Relaxed structures: Cmcm YGe3(010) on Pnnm CrB4(101)

2 cells of YGe3(010) on 1 of CrB4(101), with [10-1] along [010]; the film is strained by −0.3% and −3.2% in the plane and +1.3% along its normal. The learned potential PET-MAD placed the film on the substrate, for up to three pairs of terminations. DFT then relaxed up to 6 Å on each side of the interface, with the rest of the substrate held and the rest of the film rigid, and the same atoms of each slab alone.

The interface (40 B, 10 Cr, 24 Ge and 8 Y atoms), relaxed in r2SCAN+rVV10:
82
Lattice="5.4516 0 0 0 5.4993 0 0 0 44.8" pbc="T T F"
B 4.511 2.125 6.678
B 3.671 4.875 6.68
B 0.681 2.382 6.845
B 2.052 5.134 6.847
Cr 0 0.33 7.158
Cr 2.732 3.079 7.155
B 3.453 0.982 7.36
B 4.728 3.733 7.359
B 1.755 1.247 7.525
B 0.976 3.998 7.527
B 4.465 0.709 8.927
B 3.715 3.457 8.926
B 0.707 1 9.096
B 2.022 3.751 9.098
Cr 2.728 1.657 9.511
Cr 5.451 4.406 9.512
B 4.739 2.298 9.892
B 3.438 5.049 9.891
B 0.983 2.567 10.041
B 1.743 5.315 10.041
B 3.708 2.036 11.362
B 4.47 4.786 11.362
B 2.009 2.287 11.513
B 0.717 5.036 11.513
Cr 2.726 0.194 11.911
Cr 0 2.944 11.911
B 4.734 0.851 12.308
B 3.443 3.601 12.308
B 0.982 1.102 12.459
B 1.744 3.852 12.459
B 3.708 0.567 13.792
B 4.469 3.317 13.793
B 2.011 0.821 13.941
B 0.715 3.571 13.941
Cr 0 1.475 14.348
Cr 2.725 4.224 14.347
B 3.437 2.133 14.732
B 4.741 4.883 14.732
B 1.736 2.398 14.889
B 0.991 5.148 14.89
B 4.457 1.858 16.234
B 3.719 4.61 16.233
B 0.714 2.111 16.389
B 2.012 4.862 16.391
Cr 0.001 0.063 16.739
Cr 2.724 2.813 16.74
B 3.433 0.691 17.113
B 4.742 3.445 17.113
B 1.774 0.965 17.276
B 0.949 3.711 17.268
Ge 4.092 0.348 19.151
Ge 1.177 0.361 19.241
Ge 1.539 3.093 19.218
Ge 4.072 3.111 19.17
Y 5.432 1.806 21.494
Y 2.729 4.555 21.49
Ge 2.712 1.805 22.534
Ge 5.45 4.551 22.532
Ge 1.35 0.434 24.102
Ge 4.076 3.184 24.102
Y 4.076 0.432 25.122
Y 1.351 3.182 25.122
Ge 2.714 1.81 27.393
Ge 5.438 1.81 27.418
Ge 2.712 4.56 27.418
Ge 5.44 4.559 27.393
Ge 2.715 1.804 29.866
Ge 5.44 1.804 29.891
Ge 2.714 4.553 29.891
Ge 5.441 4.554 29.866
Y 1.351 0.432 32.161
Y 4.077 3.182 32.161
Ge 4.077 0.433 33.18
Ge 1.351 3.183 33.18
Ge 5.441 1.806 34.757
Ge 2.715 4.555 34.757
Y 2.715 1.804 35.738
Y 5.44 4.553 35.738
Ge 1.361 0.42 38.22
Ge 4.081 0.435 38.21
Ge 1.355 3.185 38.21
Ge 4.087 3.17 38.22

The strained slab of Cmcm YGe3(010) alone (24 Ge and 8 Y atoms), relaxed in r2SCAN+rVV10:
32
Lattice="5.4516 0 0 0 5.4993 0 0 0 33.6" pbc="T T F"
Ge 4.113 0.362 7.193
Ge 1.403 0.496 7.2
Ge 1.405 3.132 7.189
Ge 4.109 3.261 7.201
Y 5.434 1.818 9.637
Y 2.707 4.566 9.659
Ge 2.711 1.82 10.681
Ge 5.436 4.57 10.681
Ge 1.354 0.442 12.257
Ge 4.08 3.192 12.257
Y 4.08 0.44 13.278
Y 1.354 3.19 13.278
Ge 2.718 1.817 15.549
Ge 5.443 4.567 15.549
Ge 5.442 1.818 15.574
Ge 2.716 4.568 15.574
Ge 2.719 1.812 18.022
Ge 5.444 1.811 18.047
Ge 2.718 4.561 18.047
Ge 5.445 4.562 18.022
Y 1.355 0.44 20.317
Y 4.081 3.19 20.317
Ge 4.081 0.441 21.336
Ge 1.355 3.19 21.336
Ge 5.445 1.814 22.913
Ge 2.719 4.563 22.913
Y 2.718 1.811 23.894
Y 5.444 4.561 23.894
Ge 1.365 0.428 26.376
Ge 4.085 0.443 26.366
Ge 1.359 3.192 26.366
Ge 4.091 3.178 26.376

The interface (40 B, 10 Cr, 24 Ge and 8 Y atoms), relaxed in r2SCAN+rVV10:
82
Lattice="5.4516 0 0 0 5.4993 0 0 0 44.8" pbc="T T F"
B 4.511 2.125 6.679
B 3.671 4.875 6.682
B 0.681 2.382 6.846
B 2.052 5.134 6.848
Cr 0 0.33 7.159
Cr 2.732 3.079 7.157
B 3.453 0.982 7.362
B 4.728 3.733 7.361
B 1.755 1.247 7.527
B 0.976 3.998 7.528
B 4.465 0.709 8.929
B 3.715 3.457 8.928
B 0.707 1 9.098
B 2.022 3.751 9.1
Cr 2.728 1.657 9.512
Cr 5.451 4.406 9.514
B 4.739 2.298 9.894
B 3.438 5.049 9.893
B 0.983 2.567 10.043
B 1.743 5.315 10.043
B 3.708 2.036 11.364
B 4.47 4.786 11.364
B 2.009 2.287 11.515
B 0.717 5.036 11.515
Cr 2.726 0.194 11.912
Cr 0 2.944 11.912
B 4.734 0.851 12.31
B 3.443 3.601 12.31
B 0.982 1.102 12.461
B 1.744 3.852 12.461
B 3.706 0.571 13.801
B 4.472 3.32 13.802
B 2.004 0.811 13.942
B 0.722 3.561 13.943
Cr 0.003 1.477 14.341
Cr 2.724 4.228 14.341
B 3.453 2.146 14.734
B 4.725 4.892 14.733
B 1.752 2.388 14.883
B 0.973 5.139 14.885
B 4.497 1.878 16.287
B 3.686 4.622 16.284
B 0.756 2.054 16.399
B 1.975 4.809 16.399
Cr 0.005 0.011 16.734
Cr 2.721 2.762 16.735
B 3.451 0.739 17.083
B 4.713 3.49 17.113
B 0.927 3.663 17.249
B 1.796 0.911 17.268
Y 0.013 1.954 19.141
Y 2.76 4.702 19.138
Ge 2.758 1.971 20.303
Ge 0.036 4.719 20.294
Ge 1.37 0.619 21.847
Ge 4.101 3.373 21.856
Y 4.101 0.613 22.885
Y 1.378 3.361 22.882
Ge 2.741 1.986 25.146
Ge 0.016 4.736 25.146
Ge 0.014 1.987 25.171
Ge 2.74 4.737 25.171
Ge 0.016 1.98 27.644
Ge 2.743 1.981 27.62
Ge 0.017 4.731 27.62
Ge 2.742 4.73 27.644
Y 1.379 0.609 29.914
Y 4.105 3.359 29.914
Ge 4.105 0.61 30.933
Ge 1.379 3.359 30.933
Ge 0.015 1.986 32.512
Ge 2.741 4.736 32.512
Y 2.741 1.984 33.533
Y 0.015 4.734 33.533
Ge 1.377 0.616 35.844
Ge 4.1 0.607 35.82
Ge 1.374 3.356 35.82
Ge 4.103 3.365 35.844
Ge 1.388 0.598 38.339
Ge 4.118 0.6 38.321
Ge 1.392 3.349 38.321
Ge 4.114 3.347 38.339

The strained slab of Cmcm YGe3(010) alone (24 Ge and 8 Y atoms), relaxed in r2SCAN+rVV10:
32
Lattice="5.4516 0 0 0 5.4993 0 0 0 32" pbc="T T F"
Y 0.002 1.99 6.592
Y 2.727 4.74 6.592
Ge 2.728 1.99 7.263
Ge 0.002 4.74 7.263
Ge 1.365 0.615 8.918
Ge 4.09 3.364 8.918
Y 4.09 0.615 9.931
Y 1.364 3.365 9.931
Ge 0 1.991 12.214
Ge 2.727 1.99 12.189
Ge 0.001 4.74 12.189
Ge 2.726 4.741 12.214
Ge 0.002 1.984 14.687
Ge 2.728 1.985 14.662
Ge 0.003 4.734 14.662
Ge 2.728 4.734 14.687
Y 1.365 0.613 16.957
Y 4.09 3.362 16.957
Ge 4.091 0.613 17.976
Ge 1.365 3.363 17.976
Ge 0.001 1.99 19.555
Ge 2.727 4.739 19.555
Y 2.727 1.988 20.576
Y 0.001 4.737 20.576
Ge 1.363 0.619 22.887
Ge 4.086 0.61 22.863
Ge 1.36 3.36 22.863
Ge 4.089 3.369 22.887
Ge 1.374 0.601 25.382
Ge 4.103 0.604 25.364
Ge 1.377 3.353 25.364
Ge 4.1 3.351 25.382

The interface (40 B, 10 Cr, 24 Ge and 8 Y atoms), relaxed in r2SCAN+rVV10:
82
Lattice="5.4516 0 0 0 5.4993 0 0 0 44.8" pbc="T T F"
B 4.511 2.125 6.814
B 3.671 4.875 6.816
B 0.681 2.382 6.981
B 2.052 5.134 6.983
Cr 0 0.33 7.294
Cr 2.732 3.079 7.291
B 3.453 0.982 7.496
B 4.728 3.733 7.495
B 1.755 1.247 7.661
B 0.976 3.998 7.663
B 4.465 0.709 9.063
B 3.715 3.457 9.062
B 0.707 1 9.232
B 2.022 3.751 9.234
Cr 2.728 1.657 9.647
Cr 5.451 4.406 9.648
B 4.739 2.298 10.028
B 3.438 5.049 10.027
B 0.983 2.567 10.178
B 1.743 5.315 10.177
B 3.708 2.036 11.498
B 4.47 4.786 11.498
B 2.009 2.287 11.649
B 0.717 5.036 11.649
Cr 2.726 0.194 12.047
Cr 0 2.944 12.047
B 4.734 0.851 12.444
B 3.443 3.601 12.444
B 0.982 1.102 12.595
B 1.744 3.852 12.595
B 3.708 0.569 13.934
B 4.47 3.319 13.933
B 2.009 0.822 14.079
B 0.717 3.571 14.081
Cr 0.001 1.476 14.468
Cr 2.724 4.226 14.468
B 3.438 2.136 14.872
B 4.738 4.885 14.874
B 1.734 2.404 15.04
B 0.991 5.153 15.036
B 4.459 1.858 16.39
B 3.721 4.602 16.395
B 2.019 4.874 16.544
B 0.71 2.113 16.55
Cr 5.45 0.056 16.84
Cr 2.721 2.807 16.844
B 3.413 0.687 17.226
B 4.763 3.437 17.25
B 1.759 0.975 17.433
B 0.966 3.724 17.397
Ge 4.186 2.945 19.349
Ge 1.175 0.326 19.402
Ge 4.105 0.356 19.364
Ge 1.694 3.271 19.416
Ge 4.012 0.407 21.95
Ge 1.376 0.567 21.932
Ge 4.268 3.183 21.9
Ge 1.436 3.26 21.978
Y 2.8 1.9 24.213
Y 0.074 4.65 24.213
Ge 0.075 1.901 25.231
Ge 2.801 4.651 25.231
Ge 4.162 0.527 26.81
Ge 1.436 3.277 26.81
Y 1.437 0.526 27.831
Y 4.163 3.275 27.831
Ge 0.074 1.903 30.102
Ge 2.799 1.904 30.127
Ge 0.073 4.654 30.127
Ge 2.8 4.652 30.102
Ge 0.075 1.898 32.575
Ge 2.8 1.897 32.6
Ge 0.075 4.646 32.6
Ge 2.801 4.647 32.575
Y 4.165 0.525 34.853
Y 1.439 3.275 34.853
Ge 1.439 0.527 35.856
Ge 4.165 3.277 35.856
Ge 2.801 1.9 37.536
Ge 0.075 4.649 37.536
Y 0.076 1.901 38.173
Y 2.802 4.651 38.173

The strained slab of Cmcm YGe3(010) alone (24 Ge and 8 Y atoms), relaxed in r2SCAN+rVV10:
32
Lattice="5.4516 0 0 0 5.4993 0 0 0 32" pbc="T T F"
Ge 1.287 0.458 6.586
Ge 4.013 0.457 6.632
Ge 1.288 3.207 6.632
Ge 4.013 3.207 6.586
Ge 1.287 0.456 9.076
Ge 4.012 0.459 9.133
Ge 1.285 3.207 9.132
Ge 4.014 3.205 9.076
Y 2.647 1.835 11.42
Y 5.372 4.584 11.42
Ge 5.373 1.835 12.439
Ge 2.647 4.585 12.439
Ge 4.008 0.462 14.018
Ge 1.283 3.211 14.018
Y 1.283 0.46 15.039
Y 4.009 3.209 15.039
Ge 2.645 1.838 17.335
Ge 5.372 1.837 17.31
Ge 2.646 4.587 17.31
Ge 5.371 4.588 17.335
Ge 2.647 1.831 19.808
Ge 5.373 1.832 19.783
Ge 2.647 4.582 19.783
Ge 5.373 4.581 19.808
Y 4.011 0.459 22.061
Y 1.285 3.209 22.061
Ge 1.285 0.462 23.064
Ge 4.011 3.211 23.064
Ge 2.647 1.834 24.744
Ge 5.373 4.584 24.744
Y 5.374 1.835 25.381
Y 2.648 4.585 25.381
